Relaxed structures: Cmc21 SrBi2Ta2O9(100) on C2/m Al2O3(100)

1 cell of SrBi2Ta2O9(100) on 2 of Al2O3(100), with [001] along [001]; the film is strained by +4.9% and +1.7% in the plane and −2.2% along its normal. The learned potential PET-MAD placed the film on the substrate, for up to three pairs of terminations. DFT then relaxed up to 6 Å on each side of the interface, with the rest of the substrate held and the rest of the film rigid, and the same atoms of each slab alone.

The interface (32 Al, 8 Bi, 84 O, 4 Sr and 8 Ta atoms), relaxed in r2SCAN+rVV10:
136
Lattice="0 5.6097 0 -5.8057 0 0 0 0 60.48" pbc="T T F"
O -4.354 1.139 6.677
O -1.451 1.139 6.677
O -4.355 4.311 6.702
O -1.452 4.311 6.702
Al -2.902 5.534 6.935
Al 0 5.534 6.935
Al -4.354 2.719 7.515
Al -1.451 2.719 7.515
O -5.805 2.703 8.53
O -2.902 2.703 8.53
O -5.805 5.559 8.754
O -2.902 5.559 8.754
Al -4.354 5.522 9.721
Al -1.451 5.522 9.721
Al -5.805 2.798 10.412
Al -2.902 2.798 10.412
O -4.354 3.965 10.505
O -1.451 3.965 10.505
O -4.353 1.454 10.61
O -1.451 1.454 10.61
O -2.903 2.636 12.358
O 0 2.636 12.358
O -2.903 0.106 12.486
O 0 0.106 12.486
Al -4.354 1.284 12.528
Al -1.451 1.284 12.528
Al -2.903 4.162 13.296
Al 0 4.162 13.296
O -4.354 4.113 14.278
O -1.451 4.113 14.278
O -4.354 1.406 14.387
O -1.451 1.406 14.387
Al -2.903 1.357 15.368
Al 0 1.357 15.368
Al -4.354 4.235 16.136
Al -1.451 4.235 16.136
O -2.903 5.413 16.178
O 0 5.413 16.178
O -2.903 2.883 16.306
O 0 2.883 16.306
O -4.354 4.061 18.06
O -1.451 4.061 18.06
O -4.354 1.531 18.188
O -1.451 1.531 18.188
Al -2.903 2.709 18.23
Al 0 2.709 18.23
Al -4.354 5.587 18.998
Al -1.451 5.587 18.998
O -2.903 5.538 19.98
O 0 5.538 19.98
O -2.903 2.831 20.088
O 0 2.831 20.088
Al -4.354 2.782 21.07
Al -1.451 2.782 21.07
Al -2.903 0.05 21.838
Al 0 0.05 21.838
O -4.354 1.228 21.88
O -1.451 1.228 21.88
O -4.354 4.308 22.008
O -1.451 4.308 22.008
O -5.793 5.485 23.764
O -2.916 5.49 23.761
O -5.793 2.973 23.892
O -2.913 2.976 23.881
Al -1.451 4.139 23.949
Al -4.352 4.15 23.951
Al -5.779 1.411 24.67
Al -2.932 1.419 24.663
O -1.457 1.363 25.573
O -4.351 1.379 25.696
O -4.342 4.255 25.85
O -1.453 4.254 25.811
Al -2.888 4.178 26.833
Al -0.002 4.265 26.833
Al -1.425 1.43 27.349
O -0.051 0.227 27.623
Al -4.411 1.483 27.599
O -2.844 2.581 27.576
O -0.08 2.691 27.655
O -2.781 0.105 27.81
O -4.28 4.128 29.359
O -4.363 1.4 29.474
Bi -3.077 5.553 30.149
Bi -5.025 2.89 30.786
O -3.047 2.755 31.664
O -4.83 5.413 31.709
O -1.038 1.305 33.435
O -1.017 4.096 33.444
Ta -5.358 0.03 33.481
Ta -2.487 2.837 33.484
O -3.992 1.361 33.876
O -3.868 4.15 33.916
Sr -2.445 0.027 35.505
O -2.246 2.654 35.504
Sr -5.402 2.839 35.505
O -5.629 5.444 35.504
O -4.005 1.363 37.181
O -3.866 4.163 37.184
Ta -5.372 0.042 37.538
O -1.064 1.278 37.542
Ta -2.475 2.842 37.539
O -1 4.082 37.543
O -2.827 2.614 39.37
O -5.03 5.419 39.365
Bi -5.126 3.248 40.339
Bi -2.639 0.424 40.366
O -1.12 1.549 41.517
O -0.888 4.369 41.508
O -4.022 1.551 41.602
O -3.792 4.369 41.607
Bi -5.541 0.427 42.755
Bi -2.223 3.244 42.775
O -5.729 2.613 43.745
O -2.129 5.421 43.748
Ta -2.47 0.043 45.576
O -3.968 1.277 45.572
Ta -5.377 2.844 45.577
O -3.902 4.081 45.573
O -1.103 1.364 45.933
O -0.962 4.165 45.928
Sr -5.348 0.027 47.61
O -5.148 2.654 47.609
Sr -2.499 2.839 47.61
O -2.726 5.444 47.609
O -1.088 1.349 49.208
O -0.973 4.153 49.211
Ta -2.459 0.036 49.623
Ta -5.397 2.84 49.626
O -3.931 1.306 49.667
O -3.934 4.11 49.672
O -0.146 2.688 51.426
O -1.914 5.495 51.426
Bi -0.129 0.136 52.668
Bi -1.936 2.942 52.663
O -1.274 1.377 53.804
O -0.8 4.184 53.808

The strained slab of Cmc21 SrBi2Ta2O9(100) alone (8 Bi, 36 O, 4 Sr and 8 Ta atoms), relaxed in r2SCAN+rVV10:
56
Lattice="0 5.6097 0 -5.8057 0 0 0 0 38.4" pbc="T T F"
O -4.134 1.369 6.952
O -3.734 4.172 6.954
Bi -3.022 0.107 8.085
Bi -4.843 2.911 8.089
O -3.051 2.678 9.334
O -4.812 5.489 9.333
Ta -5.364 0.037 11.131
O -1.038 1.301 11.09
Ta -2.491 2.841 11.13
O -1.019 4.106 11.082
O -3.993 1.351 11.549
O -3.868 4.158 11.543
Sr -2.444 0.03 13.148
O -2.245 2.656 13.147
Sr -5.401 2.841 13.148
O -5.628 5.447 13.147
O -4.004 1.365 14.825
O -3.865 4.166 14.827
Ta -5.371 0.044 15.181
O -1.063 1.28 15.185
Ta -2.474 2.844 15.182
O -0.999 4.085 15.186
O -2.826 2.616 17.013
O -5.029 5.422 17.009
Bi -2.638 0.427 18.009
Bi -5.125 3.25 17.982
O -4.021 1.554 19.245
O -1.119 1.552 19.16
O -0.887 4.371 19.151
O -3.791 4.371 19.25
Bi -5.54 0.43 20.398
Bi -2.222 3.246 20.418
O -5.728 2.615 21.388
O -2.128 5.424 21.391
Ta -2.469 0.046 23.219
O -3.967 1.28 23.215
Ta -5.376 2.846 23.22
O -3.901 4.083 23.216
O -1.102 1.367 23.576
O -0.961 4.167 23.571
Sr -5.346 0.03 25.253
O -5.147 2.656 25.252
Sr -2.498 2.841 25.253
O -2.725 5.447 25.252
O -1.087 1.351 26.851
O -0.972 4.156 26.854
Ta -2.458 0.038 27.266
O -3.93 1.308 27.31
Ta -5.396 2.843 27.269
O -3.934 4.112 27.315
O -0.145 2.691 29.069
O -1.913 5.497 29.069
Bi -0.128 0.138 30.311
Bi -1.935 2.945 30.306
O -1.273 1.379 31.447
O -0.799 4.186 31.451
